Relaxed surfaces of ZrIn (Cmcm)

Miller indices refer to the conventional cell with roughly a = 3.4 Å, b = 11.6 Å, c = 4.4 Å. A slab's termination, or an adsorbate's site, needn't be the most stable one. Unless it was free, the lattice is the bulk crystal's, which may come from another functional.

A (010) slab (4 In and 4 Zr atoms), relaxed in r2SCAN:
8
Lattice="3.4243 0 0 0 4.499 0 0 0 24.9925" pbc="T T F"
In 0 1.125 7.447
Zr 1.712 3.374 8.599
Zr 0 1.125 10.497
In 1.712 3.374 11.617
In 1.712 1.125 13.375
Zr 0 3.374 14.495
Zr 1.712 1.125 16.393
In 0 3.374 17.545

A (010) slab with F added as an adsorbate (1 F, 16 In and 16 Zr atoms), relaxed in r2SCAN with the first 16 atoms held:
33
Lattice="6.8486 4.499 0 -6.8486 4.499 0 0 0 24.9925" pbc="T T F"
In 0 1.125 6.197
In -3.424 5.624 6.197
In 0 5.624 6.197
In 3.424 5.624 6.197
Zr -5.136 3.374 7.349
Zr -1.712 3.374 7.349
Zr 1.712 3.374 7.349
Zr 5.136 3.374 7.349
Zr 0 1.125 9.247
Zr -3.424 5.624 9.247
Zr 0 5.624 9.247
Zr 3.424 5.624 9.247
In -5.136 3.374 10.367
In -1.712 3.374 10.367
In 1.712 3.374 10.367
In 5.136 3.374 10.367
In -5.131 5.624 12.134
In -1.686 5.624 12.114
In 1.686 5.624 12.114
In 5.131 5.624 12.134
Zr -3.425 3.374 13.195
Zr 3.425 3.374 13.195
Zr 0 3.341 13.264
Zr 0 7.912 13.263
Zr -1.871 5.609 15.11
Zr 1.871 5.609 15.11
Zr -1.647 1.12 15.161
Zr 1.647 1.12 15.161
In -3.432 3.365 16.306
In 3.432 3.365 16.306
In 0 3.724 16.297
In 0 7.515 16.273
F 0 1.157 16.662

A (010) slab with F added as an adsorbate (1 F, 16 In and 16 Zr atoms), relaxed in r2SCAN with the first 16 atoms held:
33
Lattice="6.8486 4.499 0 -6.8486 4.499 0 0 0 24.9925" pbc="T T F"
In 0 1.125 6.197
In -3.424 5.624 6.197
In 0 5.624 6.197
In 3.424 5.624 6.197
Zr -5.136 3.374 7.349
Zr -1.712 3.374 7.349
Zr 1.712 3.374 7.349
Zr 5.136 3.374 7.349
Zr 0 1.125 9.247
Zr -3.424 5.624 9.247
Zr 0 5.624 9.247
Zr 3.424 5.624 9.247
In -5.136 3.374 10.367
In -1.712 3.374 10.367
In 1.712 3.374 10.367
In 5.136 3.374 10.367
In -1.665 1.119 12.083
In -1.76 5.618 12.083
In 1.712 5.619 12.099
In -5.136 5.616 12.215
Zr -3.396 3.327 13.238
Zr -0.028 7.826 13.238
Zr -0.004 3.402 13.278
Zr 3.428 3.402 13.278
Zr -1.737 1.191 15.055
Zr 1.712 5.619 15.106
Zr -1.687 5.689 15.055
Zr 1.712 1.351 15.34
In -3.515 3.415 16.269
In -0.351 3.488 16.338
In 3.776 3.488 16.338
In 0.091 7.914 16.269
F 1.712 2.318 17.142

A (010) slab (16 In and 16 Zr atoms), relaxed in r2SCAN with the first 16 atoms held:
32
Lattice="6.8486 4.499 0 -6.8486 4.499 0 0 0 24.9925" pbc="T T F"
In 0 1.125 6.197
In -3.424 5.624 6.197
In 0 5.624 6.197
In 3.424 5.624 6.197
Zr -5.136 3.374 7.349
Zr -1.712 3.374 7.349
Zr 1.712 3.374 7.349
Zr 5.136 3.374 7.349
Zr 0 1.125 9.247
Zr -3.424 5.624 9.247
Zr 0 5.624 9.247
Zr 3.424 5.624 9.247
In -5.136 3.374 10.367
In -1.712 3.374 10.367
In 1.712 3.374 10.367
In 5.136 3.374 10.367
In -1.712 1.125 12.12
In 1.712 1.125 12.12
In -1.711 5.624 12.122
In 1.711 5.624 12.122
Zr -3.424 3.375 13.241
Zr 0 3.373 13.238
Zr 3.424 3.375 13.241
Zr 0 7.875 13.238
Zr -5.129 5.622 15.14
Zr -1.715 5.622 15.144
Zr 1.715 5.622 15.144
Zr 5.129 5.622 15.14
In -3.424 3.373 16.294
In 0 3.372 16.285
In 3.424 3.373 16.294
In 0 7.873 16.285

A (111) slab (8 In and 8 Zr atoms), relaxed in r2SCAN:
16
Lattice="5.6539 0 0 1.037 6.0337 0 0 0 23.8924" pbc="T T F"
In 5.522 1.347 7.426
Zr 2.83 2.448 7.939
In 3.004 5.448 8.028
Zr 5.846 4.276 8.383
In 3.691 0.682 10.231
Zr 0.887 1.817 10.305
Zr 3.623 3.685 10.646
In 0.809 4.679 11.244
In 1.734 0.124 12.648
Zr 4.574 1.119 13.246
Zr 1.656 2.986 13.588
In 4.506 4.122 13.662
Zr 2.351 0.527 15.51
In 6.229 5.389 15.864
Zr 5.367 2.356 15.953
In 2.674 3.456 16.466

A (111) slab with F added as an adsorbate (1 F, 16 In and 16 Zr atoms), relaxed in r2SCAN with the first 16 atoms held:
33
Lattice="-4.6169 6.0337 0 -6.6909 -6.0337 0 0 0 23.8924" pbc="T T F"
In -6.822 -4.687 6.176
In -5.785 1.347 6.176
Zr -8.478 2.448 6.689
Zr -2.824 2.448 6.689
In -9.34 -0.585 6.778
In -3.687 -0.585 6.778
Zr -6.498 -1.758 7.133
Zr -5.462 4.276 7.133
In -7.617 0.682 8.981
In -1.963 0.682 8.981
Zr -5.804 -4.216 9.055
Zr -4.767 1.817 9.055
Zr -8.722 -2.349 9.396
Zr -3.068 -2.349 9.396
In -5.881 -1.355 9.994
In -4.844 4.679 9.994
In -9.55 0.112 11.352
In -3.926 0.159 11.461
Zr -6.739 1.143 12.012
Zr -1.064 1.075 11.965
Zr -5.03 -3.087 12.28
In -7.865 -1.972 12.333
In -2.21 -1.905 12.426
Zr -4.033 3.02 12.414
Zr -9.036 0.575 14.206
In -6.261 -0.735 14.446
Zr -3.369 0.606 14.428
In -5.158 5.4 14.646
Zr -7.036 -3.72 14.662
Zr -5.999 2.387 14.813
In -4.134 -2.57 15.216
In -2.85 3.687 15.151
F -4.661 1.331 16.023

A (001) slab (4 In and 4 Zr atoms), relaxed in r2SCAN:
8
Lattice="3.4243 0 0 -1.7122 5.8779 0 0 0 21.7484" pbc="T T F"
In 0 5.271 7.228
Zr -0.001 2.161 7.714
Zr 1.712 3.916 9.664
In 1.712 0.871 9.782
In 0 5.007 11.967
Zr 0 1.962 12.084
Zr 1.713 3.717 14.034
In 1.712 0.607 14.52

A (001) slab with F added as an adsorbate (1 F, 8 In and 8 Zr atoms), relaxed in r2SCAN with the first 8 atoms held:
17
Lattice="1.7122 5.8779 0 -6.8486 0 0 0 0 21.7484" pbc="T T F"
In -3.424 5.271 5.978
In 0 5.271 5.978
Zr -3.425 2.161 6.464
Zr -0.001 2.161 6.464
Zr -5.137 3.916 8.414
Zr -1.712 3.916 8.414
In -5.137 0.871 8.532
In -1.713 0.871 8.532
In -3.41 5.038 10.705
Zr -3.391 2.023 10.765
In -0.016 4.982 10.763
Zr -0.037 1.981 10.852
Zr -1.866 3.816 12.949
Zr -4.998 3.884 12.915
In -5.071 0.798 13.109
In -1.745 0.604 13.254
F -3.448 3.5 14.359

A (001) slab with F added as an adsorbate (1 F, 8 In and 8 Zr atoms), relaxed in r2SCAN with the first 8 atoms held:
17
Lattice="1.7122 5.8779 0 -6.8486 0 0 0 0 21.7484" pbc="T T F"
In -3.424 5.271 5.978
In 0 5.271 5.978
Zr -3.425 2.161 6.464
Zr -0.001 2.161 6.464
Zr -5.137 3.916 8.414
Zr -1.712 3.916 8.414
In -5.137 0.871 8.532
In -1.713 0.871 8.532
In -3.49 4.96 10.7
In 0.07 5.002 10.725
Zr -3.432 1.931 10.875
Zr 0.014 1.965 10.885
Zr -1.702 3.81 12.776
Zr -5.153 3.827 13.07
In -5.089 0.574 13.209
In -1.725 0.673 13.209
F -5.179 3.085 14.845
